Relaxed structures from a DFT study of the aqueous equilibrium [B(OH)3] + H4SiO4 ⇌ [B(H3SiO4)(OH)2] + H2O; ligand, in any protonation state: silicate

They can include metastable forms and fragments. Learned potentials proposed many of the starting structures.

A dissolved species (1 B, 5 H, 6 O and 1 Si atoms, singlet), relaxed in B3LYP-D4 in a continuum of water:
13
pbc="F F F"
B 1.161 1.053 0.42
O 0.717 -0.039 -0.287
Si -0.721 -0.792 -0.476
O -1.037 -1.468 0.978
O -1.903 0.207 -0.994
O -0.611 -1.87 -1.693
O 0.262 1.781 1.152
O 2.48 1.412 0.39
H 3.021 0.828 -0.164
H 0.655 2.536 1.614
H -2.2 0.921 -0.409
H 0.03 -2.593 -1.624
H -1.855 -1.976 1.092

A dissolved species (1 B, 5 H, 6 O and 1 Si atoms, singlet), relaxed in B3LYP-D4 in a continuum of water:
13
pbc="F F F"
B -0.038 -1.443 0.713
O -0.321 0.588 -2.071
Si 0.251 0.987 -0.596
O 0.666 -0.428 0.109
O 1.568 1.923 -0.799
O -0.811 1.829 0.319
O 0.606 -2.541 1.21
O -1.399 -1.334 0.813
H -0.641 1.289 -2.66
H 1.972 2.354 -0.031
H -1.598 1.372 0.653
H 1.567 -2.509 1.085
H -1.822 -2.086 1.255

A dissolved species (1 B, 5 H, 6 O and 1 Si atoms, singlet), relaxed in B3LYP-D4 in a continuum of water:
13
pbc="F F F"
B -0.808 0.986 -1.298
O -0.294 0.206 1.648
Si 0.63 -0.563 0.533
O 0.144 0.074 -0.886
O 0.452 -2.182 0.59
O 2.223 -0.251 0.643
O -0.953 1.27 -2.627
O -1.637 1.638 -0.428
H 2.767 -0.725 1.289
H -0.336 0.777 -3.189
H -1.475 1.382 0.498
H -0.276 -0.047 2.583
H -0.437 -2.565 0.643

A dissolved species (1 B, 5 H, 6 O and 1 Si atoms, singlet), relaxed in B3LYP-D4 in a continuum of water:
13
pbc="F F F"
B -0.994 -1.314 0.826
O -0.841 -0.215 0.005
Si 0.409 0.701 -0.5
O 0.449 2.169 0.209
O 0.214 0.807 -2.115
O 1.744 -0.109 -0.016
O -2.244 -1.783 1.12
O 0.065 -1.985 1.374
H -0.154 2.865 -0.094
H 0.766 1.42 -2.625
H 2.616 0.314 -0.003
H -2.951 -1.266 0.706
H 0.922 -1.602 1.113

A dissolved species with 12 outer waters (1 B, 29 H, 18 O and 1 Si atoms, singlet), relaxed in B3LYP-D4 in a continuum of water:
49
pbc="F F F"
B 1.321 0.829 -1.541
O 0.498 -0.215 -1.89
Si -1.007 -0.77 -1.589
O -1.194 -0.687 0.04
O -2.153 0.07 -2.381
O -1.129 -2.303 -2.132
O 0.777 2.042 -1.219
O 2.678 0.639 -1.546
H 2.912 -0.322 -1.547
H 1.363 2.647 -0.702
H -2.201 1.037 -2.15
H -0.356 -2.895 -1.9
H -1.933 -1.231 0.472
O -1.958 2.644 -1.534
H -2.178 2.482 -0.588
H -0.978 2.615 -1.527
O 0.185 2.539 2.344
H 0.257 2.937 3.224
H 0.888 2.964 1.794
O 2.165 3.422 0.664
H 2.941 2.815 0.791
H 2.523 4.322 0.629
O 3.172 -0.971 1.561
H 3.463 -1.52 2.305
H 2.231 -0.706 1.768
O 0.66 -0.207 2.042
H 0.05 -0.419 1.302
H 0.536 0.755 2.199
O 1.008 -3.713 -1.392
H 1.3 -4.381 -2.03
H 1.786 -3.117 -1.264
O -2.175 1.728 1.092
H -1.439 2.126 1.608
H -1.785 0.9 0.735
O -4.46 0.33 1.849
H -3.702 0.928 1.65
H -5.181 0.643 1.283
O 4.117 1.534 0.671
H 3.901 0.731 1.194
H 3.76 1.297 -0.212
O -3.153 -2.01 1.133
H -3.765 -1.262 1.327
H -3.509 -2.487 0.348
O -3.57 -3.422 -1.231
H -4.265 -3.135 -1.842
H -2.732 -3.106 -1.637
O 3.141 -1.985 -0.974
H 3.997 -2.391 -1.18
H 3.194 -1.722 -0.017
